Relaxed point defects in SbZrInHf2Rb3CsO12 (P3m1)

Each is one defect in a periodic cell, named by the atoms that it adds and removes. Nearby atoms may have rearranged, and its site needn't be the most stable one. Unless it was free, the lattice is the bulk crystal's, which may come from another functional.

In in place of one Rb atom (Cs3Hf6In4O36Rb8Sb3Zr3, charge +1, atomic moments summing to 0.7 μB), loosely relaxed in r2SCAN:
63
Lattice="0 0 10.162 8.8284 5.0971 0 0 10.1941 0" pbc="T T T"
Sb 0 0.002 0.052
O 8.822 6.748 1.146
O 1.432 9.379 1.146
O 7.405 14.464 1.148
Rb 2.939 1.699 1.249
O 1.52 4.281 1.16
O 4.365 4.276 1.159
O 2.947 6.742 1.16
Rb -0.001 6.803 1.249
Rb 5.89 6.797 1.249
O 4.471 9.367 1.158
O 7.313 9.385 1.156
O 5.876 11.837 1.157
Zr 0.001 3.427 2.226
Zr 5.864 3.388 2.227
Zr 2.965 8.484 2.226
Rb 2.943 5.101 3.445
Rb 5.887 10.198 3.445
Rb 0.001 0.003 3.53
O 1.413 2.573 3.73
O 4.452 2.599 3.746
O 0.025 5.046 3.746
O 5.898 5.037 3.73
O 1.522 7.69 3.731
O 4.358 7.657 3.745
O 7.399 7.709 3.745
O 2.978 10.133 3.744
O 7.286 12.749 3.746
Hf 2.919 1.694 4.799
Hf 0.007 6.824 4.799
Hf 5.905 6.782 4.799
In 0.002 3.388 5.335
In 5.898 3.406 5.335
In 2.934 8.503 5.334
O 1.655 2.508 6.371
O 5.835 5.278 6.371
O 7.27 7.432 6.379
O 1.34 7.513 6.371
O 4.629 7.603 6.364
O 2.794 10.376 6.382
O 8.755 10.405 6.364
O 4.269 12.576 6.362
O 7.59 12.788 6.384
Rb 2.944 5.1 6.686
Rb 5.885 10.196 6.687
In 8.827 15.277 7.194
Hf 2.97 1.727 7.899
Hf 0.009 6.756 7.9
Hf 5.849 6.81 7.898
Cs 2.959 8.49 8.82
Cs 8.825 8.513 8.818
Cs 5.872 13.582 8.819
O 1.342 0.79 8.863
O 7.473 5.864 8.861
O 0.012 8.635 8.865
O 2.934 3.439 8.99
O 1.51 5.935 8.991
O 4.384 5.921 8.99
O 5.902 8.531 8.984
O 4.436 11.012 8.984
O 7.317 11.041 8.983
Sb 5.886 10.196 10.147
Sb 2.944 5.099 10.154

In in place of one Hf atom (Cs3Hf5In4O36Rb9Sb3Zr3, charge -3), loosely relaxed in r2SCAN:
63
Lattice="0 0 10.162 8.8284 5.0971 0 0 10.1941 0" pbc="T T T"
Sb 5.877 10.202 0
O 0.021 1.617 1.163
O 1.551 4.27 1.164
O 4.357 4.324 1.163
O 7.421 4.323 1.158
O 2.907 6.702 1.159
Rb 5.883 6.858 1.23
O 1.377 9.353 1.162
Rb 8.772 11.864 1.23
O 4.339 9.292 1.329
Rb 2.986 11.868 1.293
O 5.887 11.98 1.339
O 7.409 9.31 1.37
Zr 0.063 3.359 2.249
Zr 5.884 3.482 2.247
Zr 2.873 8.457 2.247
Rb 0.026 0.017 3.458
Rb 2.938 5.067 3.462
Rb 5.85 10.214 3.459
O 5.932 5.097 3.73
O 1.488 7.601 3.724
O 1.374 2.607 3.753
O 4.534 2.673 3.751
O 4.341 7.612 3.755
O 7.397 7.668 3.763
O 2.894 10.028 3.75
O 8.82 10.144 3.76
O 7.347 12.825 3.754
In 2.944 1.699 4.839
Hf 0.001 6.796 4.806
Hf 5.884 6.794 4.812
In 2.968 8.513 5.328
In 8.817 8.502 5.331
In 5.88 13.561 5.331
O 5.889 5.232 6.319
O 1.356 7.579 6.313
O 7.558 12.693 6.349
O 1.53 2.512 6.438
O 4.267 2.506 6.436
O 0.043 5.304 6.351
O 4.557 7.497 6.354
O 7.195 7.512 6.353
O 2.906 10.34 6.434
Rb 0.016 0.015 6.68
Rb 2.939 5.073 6.677
Rb 5.868 10.201 6.74
Hf 2.868 1.741 7.899
Hf 5.881 6.702 7.897
Hf 0.082 6.847 7.895
O 5.87 8.367 8.83
Cs 2.992 8.524 8.842
Cs 8.765 8.53 8.848
O 7.457 11.116 8.81
Cs 5.885 13.535 8.844
O 4.296 11.108 8.898
O 1.388 0.846 9.003
O 2.902 3.47 9.004
O 1.553 5.94 8.975
O 4.361 5.874 8.974
O 7.403 5.878 8.974
O 0.037 8.575 8.973
Sb 0 0.003 10.146
Sb 2.939 5.094 10.147

In in place of one Hf atom (Cs3Hf5In4O36Rb9Sb3Zr3, charge -1), loosely relaxed in r2SCAN:
63
Lattice="0 0 10.162 8.8284 5.0971 0 0 10.1941 0" pbc="T T T"
O 1.514 4.283 1.165
O 4.366 4.283 1.164
O 7.419 4.286 1.163
O 2.94 6.723 1.164
O 8.818 6.741 1.164
O 1.417 9.368 1.164
O 4.463 9.368 1.166
O 7.29 9.382 1.164
O 5.89 11.838 1.165
Rb 2.939 1.701 1.302
Rb 5.882 6.798 1.253
Rb 8.825 11.895 1.253
Zr 5.884 3.4 2.23
Zr 2.939 8.494 2.232
Zr 8.824 8.497 2.231
Rb 0.03 0.019 3.455
Rb 2.94 5.063 3.457
Rb 5.852 10.213 3.457
O 1.331 2.63 3.719
O 4.552 2.631 3.717
O 5.924 5.058 3.735
O 1.523 7.635 3.736
O 4.358 7.633 3.734
O 7.372 7.699 3.736
O 2.942 10.035 3.72
O 8.789 10.156 3.734
O 7.34 12.798 3.736
In 2.941 1.7 4.827
Hf 5.882 6.798 4.81
Hf 8.826 11.893 4.811
In 0.003 3.395 5.336
In 5.877 3.395 5.336
In 2.941 8.503 5.337
O 4.294 2.48 6.446
O 5.89 5.287 6.368
O 1.306 7.542 6.366
O 4.572 7.545 6.368
O 7.184 7.556 6.366
O 8.818 10.384 6.367
O 7.522 12.654 6.368
O 1.584 2.483 6.45
O 2.94 10.328 6.452
Rb 0.013 0.009 6.695
Rb 2.94 5.078 6.694
Rb 5.868 10.203 6.695
Hf 2.939 1.699 7.909
Hf 5.882 6.796 7.922
Hf 8.825 11.893 7.922
Cs 5.885 3.4 8.824
Cs 2.94 8.492 8.824
Cs 8.822 8.497 8.823
O 1.43 0.828 9.012
O 2.939 3.443 9.012
O 1.507 5.922 8.985
O 4.371 5.923 8.985
O 7.394 5.925 8.984
O 5.88 8.541 8.986
O 4.449 11.022 9.013
O 7.313 11.022 8.986
O 8.826 13.638 8.984
Sb 0 0.002 10.15
Sb 2.939 5.094 10.151
Sb 5.879 10.196 10.152

In in place of one Zr atom (Cs3Hf6In4O36Rb9Sb3Zr2, charge -3), loosely relaxed in r2SCAN:
63
Lattice="0 0 10.162 8.8284 5.0971 0 0 10.1941 0" pbc="T T T"
O 0.005 1.569 1.129
O 1.586 4.313 1.132
O 7.242 9.416 1.125
O 4.449 4.315 1.184
O 3.018 6.793 1.184
O 1.428 9.289 1.198
O 4.399 9.397 1.194
O 5.821 11.878 1.196
O 7.39 14.394 1.195
Rb 2.881 1.734 1.266
Rb 0.001 6.726 1.265
Rb 5.949 6.831 1.263
Zr 5.885 3.398 2.216
Zr 2.946 8.495 2.216
In -0.001 3.4 2.263
Rb 2.905 5.076 3.409
Rb 8.827 5.14 3.412
Rb 5.924 10.172 3.414
O 5.87 5.035 3.763
O 1.518 7.674 3.764
O 4.353 7.66 3.763
O 2.954 10.135 3.763
O 4.461 12.767 3.763
O 7.312 12.782 3.763
O 1.455 2.553 3.875
O 7.363 7.648 3.871
O 8.826 10.175 3.874
Hf 5.858 6.78 4.842
Hf 2.97 11.876 4.848
Hf 8.827 11.922 4.847
In 5.885 3.398 5.326
In 2.942 8.493 5.326
In -0.001 3.397 5.359
O 1.641 2.457 6.423
O 0.004 5.287 6.423
O 5.868 5.267 6.364
O 4.552 7.548 6.365
O 1.307 7.581 6.362
O 7.194 7.552 6.425
O 2.959 10.359 6.365
O 4.28 12.633 6.362
O 7.508 12.673 6.365
Rb 2.937 5.094 6.68
Rb 8.825 5.107 6.68
Rb 5.895 10.186 6.678
Hf 2.935 1.705 7.932
Hf 5.891 6.802 7.932
Hf 8.827 11.881 7.932
Cs 5.885 3.4 8.819
Cs 2.942 8.493 8.819
O 2.988 3.432 8.913
O 7.354 5.888 8.918
O 1.522 5.969 8.913
O 5.832 8.527 8.922
Cs 8.826 8.492 8.933
O 1.461 10.986 8.904
O 7.298 11.062 8.91
O 4.39 5.933 8.954
O 0 8.517 8.958
O 4.439 11.03 8.958
Sb 2.965 5.11 10.145
Sb 5.863 10.207 10.145
Sb 8.827 15.267 10.146

In in place of one Zr atom (Cs3Hf6In4O36Rb9Sb3Zr2, charge -1), loosely relaxed in r2SCAN:
63
Lattice="0 0 10.162 8.8284 5.0971 0 0 10.1941 0" pbc="T T T"
O 1.578 4.308 1.15
O 0.001 1.574 1.151
O 4.394 4.295 1.155
O 2.974 6.754 1.155
O 1.42 9.336 1.156
O 4.432 9.391 1.155
O 7.248 9.407 1.151
O 5.853 11.853 1.156
O 7.406 14.434 1.155
Rb 2.899 1.723 1.269
Rb -0.001 6.746 1.27
Rb 5.928 6.82 1.27
Zr 5.884 3.398 2.203
Zr 2.941 8.494 2.202
In -0.001 3.398 2.261
Rb 2.92 5.085 3.428
Rb 8.827 5.122 3.429
Rb 5.906 10.181 3.429
O 5.879 5.037 3.746
O 1.52 7.681 3.746
O 4.358 7.67 3.745
O 2.948 10.133 3.744
O 4.469 12.768 3.745
O 7.308 12.777 3.745
O 1.427 2.573 3.804
O -0.001 5.046 3.804
O 7.398 7.67 3.803
Hf 5.88 6.793 4.826
Hf 2.948 11.888 4.825
Hf 8.828 11.899 4.826
In 5.886 3.398 5.328
In 2.943 8.494 5.328
In 0 3.397 5.352
O 1.639 2.452 6.408
O 0 5.29 6.408
O 5.88 5.282 6.368
O 4.571 7.547 6.369
O 7.188 7.547 6.407
O 1.306 7.556 6.366
O 2.948 10.379 6.368
O 4.255 12.642 6.365
O 7.52 12.655 6.369
Rb 0 0.003 6.692
Rb 2.939 5.094 6.693
Rb 5.889 10.19 6.691
Hf 2.938 1.701 7.94
Hf -0.001 6.79 7.94
Hf 5.889 6.798 7.941
Cs 5.883 3.398 8.803
Cs 2.942 8.494 8.804
Cs 0 3.398 8.897
O 2.958 3.443 8.978
O 1.519 5.937 8.978
O 4.367 5.919 8.991
O 7.388 5.908 8.979
O 5.868 8.54 8.979
O 1.439 11.006 8.978
O 4.459 11.017 8.99
O 7.308 11.034 8.978
O 8.827 13.644 8.991
Sb -0.001 -0.001 10.157
Sb 2.942 5.097 10.156
Sb 5.883 10.194 10.157

In in place of one Zr atom (Cs3Hf6In4O36Rb9Sb3Zr2, charge -2, atomic moments summing to 0.9 μB), loosely relaxed in r2SCAN:
63
Lattice="0 0 10.162 8.8284 5.0971 0 0 10.1941 0" pbc="T T T"
O 0.002 1.566 1.136
O 1.59 4.316 1.134
O 7.239 9.415 1.134
O 4.422 4.305 1.166
O 2.997 6.774 1.166
O 1.426 9.31 1.174
O 4.412 9.395 1.171
O 5.835 11.867 1.172
O 7.396 14.411 1.173
Rb 2.887 1.73 1.268
Rb -0.001 6.734 1.268
Rb 5.941 6.827 1.267
Zr 5.884 3.397 2.207
Zr 2.943 8.494 2.207
In 0 3.399 2.264
Rb -0.001 0.036 3.418
Rb 2.911 5.078 3.417
Rb 5.917 10.176 3.42
O 1.443 2.562 3.845
O 5.873 5.036 3.754
O 1.518 7.678 3.754
O 4.355 7.664 3.753
O 7.379 7.658 3.843
O 2.953 10.134 3.754
O 8.827 10.162 3.843
O 4.465 12.765 3.754
O 7.311 12.78 3.754
Hf 5.868 6.786 4.835
Hf 2.959 11.882 4.839
Hf 8.827 11.91 4.838
In 5.886 3.398 5.326
In 2.943 8.494 5.326
In 0 3.397 5.357
O 1.64 2.455 6.421
O 0.003 5.288 6.42
O 5.872 5.274 6.367
O 4.56 7.547 6.367
O 1.307 7.569 6.365
O 7.191 7.55 6.42
O 2.955 10.369 6.368
O 4.268 12.638 6.365
O 7.514 12.664 6.368
Rb 2.936 5.093 6.684
Rb 8.827 5.106 6.685
Rb 5.894 10.187 6.684
Hf 2.934 1.705 7.937
Hf -0.001 6.784 7.937
Hf 5.892 6.802 7.937
Cs 5.885 3.399 8.811
Cs 2.942 8.494 8.811
O 2.974 3.44 8.948
O 7.37 5.897 8.947
O 1.523 5.952 8.948
Cs 8.825 8.493 8.917
O 1.451 10.995 8.942
O 7.302 11.049 8.946
O 4.379 5.927 8.972
O -0.001 8.53 8.973
O 5.849 8.535 8.95
O 4.449 11.024 8.975
Sb 2.958 5.106 10.148
Sb 5.871 10.202 10.149
Sb 8.827 15.275 10.15

In in place of one Sb atom (Cs3Hf6In4O36Rb9Sb2Zr3, charge -4), loosely relaxed in r2SCAN:
63
Lattice="0 0 10.162 8.8284 5.0971 0 0 10.1941 0" pbc="T T T"
Sb 2.98 5.078 0.011
In 8.796 5.079 0.001
Sb 5.887 10.237 0.012
Rb 2.896 1.673 1.226
O 1.541 4.297 1.18
O 4.356 4.254 1.17
O 2.984 6.713 1.181
Rb 0.016 6.834 1.21
Rb 5.927 6.793 1.211
O 4.491 9.382 1.179
O 7.305 9.422 1.18
O 5.862 11.841 1.171
O 7.286 4.207 1.274
O 8.812 6.845 1.271
O 1.506 9.306 1.269
Zr 0 3.424 2.237
Zr 2.964 8.483 2.237
Zr 5.897 3.405 2.414
Rb 8.801 5.082 3.43
Rb 2.982 5.074 3.461
Rb 5.884 10.24 3.461
O 4.24 2.45 3.568
O 5.847 5.311 3.559
O 7.524 12.604 3.559
O 1.376 2.565 3.762
O 0.062 5.019 3.756
O 1.595 7.631 3.766
O 4.378 7.74 3.754
O 7.407 7.759 3.767
O 2.906 10.102 3.764
Hf 2.905 1.678 4.822
Hf 0.049 6.752 4.819
Hf 5.87 6.861 4.819
In 0.001 3.38 5.34
In 2.927 8.505 5.34
In 5.909 3.411 5.407
O 4.126 2.388 6.345
O 1.576 2.43 6.384
O 0.105 5.194 6.37
O 5.814 5.49 6.37
O 1.399 7.48 6.385
O 4.548 7.685 6.37
O 7.175 7.669 6.386
O 2.895 10.343 6.386
O 7.662 12.484 6.37
Rb 2.989 5.069 6.698
Rb 8.777 5.067 6.74
Rb 5.884 10.25 6.697
Hf 2.931 1.692 7.926
Hf 0.046 6.734 7.923
Hf 5.854 6.868 7.923
Cs 5.932 3.426 8.849
O 1.49 0.86 8.919
Cs 0.001 3.351 8.861
O 7.287 5.997 8.894
O 0.008 8.409 8.894
Cs 2.902 8.519 8.862
O 2.969 3.45 8.988
O 1.561 5.866 9.008
O 4.354 5.947 8.99
O 5.86 8.614 9.009
O 4.472 11.041 8.987
O 7.326 10.993 8.989

In in place of one Sb atom (Cs3Hf6In4O36Rb9Sb2Zr3, charge -2), loosely relaxed in r2SCAN:
63
Lattice="0 0 10.162 8.8284 5.0971 0 0 10.1941 0" pbc="T T T"
Rb 2.898 1.674 1.24
O 1.53 4.312 1.169
O 4.334 4.268 1.167
O 2.97 6.717 1.168
Rb 0.001 6.849 1.24
Rb 5.932 6.772 1.24
O 4.498 9.364 1.168
O 7.302 9.409 1.167
O 5.862 11.815 1.167
O 0.001 1.753 1.262
O 7.312 4.222 1.265
O 1.519 9.318 1.261
Zr 0.001 3.424 2.214
Zr 5.862 3.386 2.216
Zr 2.966 8.484 2.214
Rb 0.007 0.006 3.413
Rb 2.947 5.099 3.452
Rb 5.888 10.198 3.451
O 0.003 5.065 3.748
O 4.388 7.664 3.748
O 1.429 2.601 3.764
O 4.443 2.566 3.75
O 5.871 5.036 3.766
O 1.537 7.662 3.766
O 7.404 7.697 3.766
O 2.966 10.132 3.765
O 7.296 12.761 3.766
Hf 2.95 1.704 4.826
Hf 0.002 6.787 4.828
Hf 5.879 6.803 4.827
In 0.003 3.387 5.336
In 5.896 3.404 5.336
In 2.936 8.503 5.335
O 4.28 2.471 6.347
O 0.002 5.25 6.349
O 4.548 7.57 6.349
O 1.659 2.478 6.364
O 5.857 5.295 6.363
O 1.316 7.521 6.361
O 7.171 7.573 6.362
O 2.976 10.393 6.364
O 7.514 12.621 6.363
Rb 0.004 0.003 6.747
Rb 2.944 5.098 6.697
Rb 5.889 10.195 6.696
Hf 2.973 1.717 7.941
Hf 0.001 6.759 7.939
Hf 5.855 6.816 7.94
Cs 0.002 3.345 8.835
Cs 5.928 3.424 8.835
Cs 2.899 8.523 8.835
O 1.534 0.886 8.905
O 7.293 5.983 8.907
O -0.001 8.423 8.905
O 2.969 3.467 8.99
O 1.518 5.89 8.99
O 4.342 5.937 8.99
O 5.859 8.566 8.99
O 4.488 11.033 8.99
O 7.312 10.988 8.99
In 0.001 0.001 10.146
Sb 2.945 5.098 10.151
Sb 5.886 10.196 10.151

In in place of one Sb atom (Cs3Hf6In4O36Rb9Sb2Zr3, charge -1, atomic moments summing to 0.8 μB), loosely relaxed in r2SCAN:
63
Lattice="0 0 10.162 8.8284 5.0971 0 0 10.1941 0" pbc="T T T"
In 0.002 0.003 0.001
Rb 2.908 1.681 1.241
O 1.53 4.311 1.164
O 4.336 4.27 1.165
O 2.965 6.723 1.162
Rb 5.928 6.771 1.248
O 4.497 9.365 1.164
O 7.304 9.402 1.161
O 5.865 11.816 1.165
Rb 8.827 11.943 1.249
O 0.004 1.757 1.262
O 7.313 4.222 1.265
O 1.523 9.32 1.259
Zr 0.005 3.44 2.221
Zr 5.865 3.388 2.22
Zr 2.98 8.482 2.221
Rb 0 0.001 3.426
Rb 2.947 5.102 3.45
Rb 5.891 10.198 3.45
O 1.428 2.602 3.762
O 4.445 2.567 3.751
O 5.869 5.034 3.771
O 0.006 5.067 3.751
O 1.541 7.663 3.765
O 4.391 7.668 3.75
O 7.407 7.699 3.765
O 2.966 10.132 3.761
O 7.293 12.761 3.772
Hf 2.95 1.703 4.816
Hf 0.005 6.795 4.82
Hf 5.886 6.801 4.821
In 5.896 3.404 5.335
In 2.927 8.498 5.333
In 8.822 8.479 5.333
O 4.277 2.47 6.343
O 4.544 7.564 6.347
O 8.823 10.347 6.346
O 1.654 2.468 6.364
O 5.857 5.295 6.373
O 1.311 7.518 6.366
O 7.166 7.57 6.366
O 2.965 10.393 6.363
O 7.514 12.618 6.376
Rb 0.006 0.003 6.733
Rb 2.944 5.098 6.693
Rb 5.887 10.192 6.693
Hf 2.989 1.726 7.931
Hf 5.84 6.819 7.932
Hf 8.825 11.839 7.931
Cs 0.002 3.349 8.83
Cs 5.922 3.421 8.839
Cs 2.902 8.523 8.829
O 1.536 0.887 8.904
O 7.3 5.987 8.91
O 0.007 8.424 8.911
O 2.971 3.468 8.988
O 1.516 5.895 8.994
O 4.339 5.938 8.989
O 5.861 8.56 8.994
O 4.488 11.033 8.988
O 7.311 10.983 8.988
Sb 2.947 5.098 10.156
Sb 5.887 10.198 10.155
